Relaxed surfaces of Rh3CuAl4 (P4/mmm)

Miller indices refer to the conventional cell with roughly a = 3.0 Å, c = 11.9 Å. A slab's termination, or an adsorbate's site, needn't be the most stable one. Unless it was free, the lattice is the bulk crystal's, which may come from another functional.

A (001) slab (8 Al, 2 Cu and 6 Rh atoms), relaxed in r2SCAN:
16
Lattice="2.9622 0 0 0 5.9245 0 0 0 26.3212" pbc="T T F"
Cu 0 0 7.207
Al 1.481 1.431 8.596
Al 1.481 4.494 8.596
Rh 0 2.962 10.04
Rh 0 0 10.218
Al 1.481 1.498 11.641
Al 1.481 4.427 11.641
Rh 0 2.962 13.127
Rh 0 0 13.194
Al 1.481 1.464 14.681
Al 1.481 4.46 14.681
Rh 0 2.962 16.103
Rh 0 0 16.281
Al 1.481 1.531 17.725
Al 1.481 4.393 17.725
Cu 0 2.962 19.114

A (001) slab (4 Al, 1 Cu and 3 Rh atoms), relaxed in r2SCAN with the first 4 atoms held:
8
Lattice="2.9622 0 0 0 2.9622 0 0 0 24.8434" pbc="T T F"
Rh 0 0 10.142
Al 1.481 1.481 11.651
Rh 0 0 13.161
Al 1.481 1.481 14.67
Cu 0 0 7.204
Al 1.481 1.481 8.592
Rh 0 0 16.259
Al 1.481 1.481 17.676

A (104) slab (20 Al, 5 Cu and 15 Rh atoms), relaxed in r2SCAN:
40
Lattice="2.9622 0 0 0 16.8507 0 0 0 22.7979" pbc="T T F"
Al 1.481 0.138 7.048
Al 1.481 4.47 7.115
Al 1.481 8.626 7.134
Cu 0 2.272 7.214
Al 1.481 12.814 7.197
Rh 0 6.518 7.284
Rh 0 10.721 7.341
Rh 0 14.932 7.306
Cu 0 0.2 9.245
Al 1.481 2.263 9.234
Rh 0 4.324 9.276
Al 1.481 6.479 9.276
Al 1.481 10.707 9.327
Al 1.481 14.924 9.272
Rh 0 8.587 9.36
Rh 0 12.841 9.432
Al 1.481 0.101 11.324
Rh 0 2.185 11.333
Al 1.481 4.316 11.373
Rh 0 6.436 11.399
Al 1.481 8.556 11.425
Cu 0 14.861 11.399
Rh 0 10.687 11.465
Al 1.481 12.77 11.474
Rh 0 0.031 13.366
Rh 0 4.284 13.438
Al 1.481 2.165 13.471
Al 1.481 6.392 13.522
Rh 0 8.548 13.522
Al 1.481 14.799 13.526
Al 1.481 10.609 13.564
Cu 0 12.672 13.553
Rh 0 2.151 15.457
Rh 0 6.354 15.514
Rh 0 14.79 15.491
Al 1.481 0.058 15.601
Cu 0 10.6 15.584
Al 1.481 4.246 15.664
Al 1.481 8.402 15.683
Al 1.481 12.734 15.75

A (110) slab (20 Al, 5 Cu and 15 Rh atoms), relaxed in r2SCAN:
40
Lattice="4.1892 0 0 0 11.9812 0 0 0 22.7185" pbc="T T F"
Al 0 1.498 7.093
Al 0 4.481 7.107
Al 0 7.501 7.107
Al 0 10.483 7.093
Rh 2.095 0 7.235
Rh 2.095 3.047 7.248
Cu 2.095 5.991 7.201
Rh 2.095 8.935 7.248
Al 2.095 1.497 9.232
Al 2.095 4.484 9.25
Al 2.095 7.497 9.25
Al 2.095 10.484 9.232
Rh 0 0 9.284
Rh 0 3.007 9.299
Cu 0 5.991 9.298
Rh 0 8.974 9.299
Rh 2.095 0 11.359
Al 0 1.488 11.359
Rh 2.095 2.998 11.359
Al 0 4.481 11.359
Cu 2.095 5.991 11.359
Al 0 7.5 11.359
Rh 2.095 8.983 11.359
Al 0 10.494 11.359
Rh 0 0 13.435
Rh 0 3.007 13.419
Cu 0 5.991 13.42
Rh 0 8.974 13.419
Al 2.095 1.497 13.487
Al 2.095 4.484 13.469
Al 2.095 7.497 13.469
Al 2.095 10.484 13.487
Rh 2.095 0 15.483
Rh 2.095 3.047 15.471
Cu 2.095 5.991 15.517
Rh 2.095 8.935 15.471
Al 0 1.498 15.626
Al 0 4.481 15.611
Al 0 7.501 15.611
Al 0 10.483 15.626

A (103) slab (40 Al, 10 Cu and 30 Rh atoms), relaxed in r2SCAN:
80
Lattice="2.9622 0 0 0 29.8343 0 0 0 26.236" pbc="T T F"
Cu 0 4.783 7.343
Al 1.481 2.737 7.416
Al 1.481 17.508 7.46
Rh 0 15.562 7.834
Rh 0 0.756 7.939
Al 1.481 13.47 7.997
Al 1.481 28.489 8.08
Rh 0 11.442 8.444
Rh 0 26.454 8.532
Al 1.481 9.357 8.555
Al 1.481 24.378 8.621
Rh 0 7.321 8.993
Al 1.481 20.303 9.02
Rh 0 22.339 9.031
Al 1.481 5.289 9.213
Cu 0 18.218 9.397
Cu 0 3.155 9.623
Al 1.481 15.949 9.797
Al 1.481 1.045 9.882
Rh 0 13.874 10.184
Rh 0 28.82 10.284
Al 1.481 11.748 10.411
Al 1.481 26.712 10.517
Rh 0 9.655 10.761
Rh 0 24.639 10.844
Al 1.481 7.563 10.996
Al 1.481 22.525 11.013
Rh 0 20.372 11.246
Rh 0 5.43 11.345
Al 1.481 18.317 11.5
Al 1.481 3.385 11.657
Cu 0 16.232 11.865
Cu 0 1.315 11.96
Al 1.481 14.142 12.204
Al 1.481 29.076 12.306
Rh 0 12.061 12.512
Rh 0 27.014 12.642
Al 1.481 9.948 12.81
Al 1.481 24.892 12.903
Rh 0 7.858 13.118
Rh 0 22.776 13.118
Al 1.481 20.659 13.333
Al 1.481 5.768 13.426
Rh 0 18.537 13.595
Rh 0 3.655 13.724
Al 1.481 16.475 13.93
Al 1.481 1.575 14.032
Cu 0 14.401 14.276
Cu 0 29.319 14.371
Al 1.481 12.332 14.579
Al 1.481 27.234 14.736
Rh 0 10.286 14.891
Rh 0 25.179 14.99
Al 1.481 8.153 15.24
Al 1.481 23.026 15.223
Rh 0 20.912 15.392
Rh 0 6.062 15.475
Al 1.481 18.839 15.719
Al 1.481 3.969 15.825
Rh 0 16.731 15.952
Rh 0 1.843 16.053
Al 1.481 14.672 16.354
Al 1.481 29.602 16.439
Cu 0 12.562 16.613
Cu 0 27.333 16.839
Al 1.481 10.427 17.023
Rh 0 8.396 17.243
Rh 0 23.212 17.205
Al 1.481 25.248 17.216
Al 1.481 21.173 17.615
Al 1.481 6.36 17.681
Rh 0 19.097 17.704
Rh 0 4.275 17.792
Al 1.481 2.247 18.239
Al 1.481 17.062 18.156
Rh 0 14.961 18.297
Rh 0 0.155 18.402
Al 1.481 12.979 18.82
Al 1.481 28.043 18.776
Cu 0 10.934 18.893
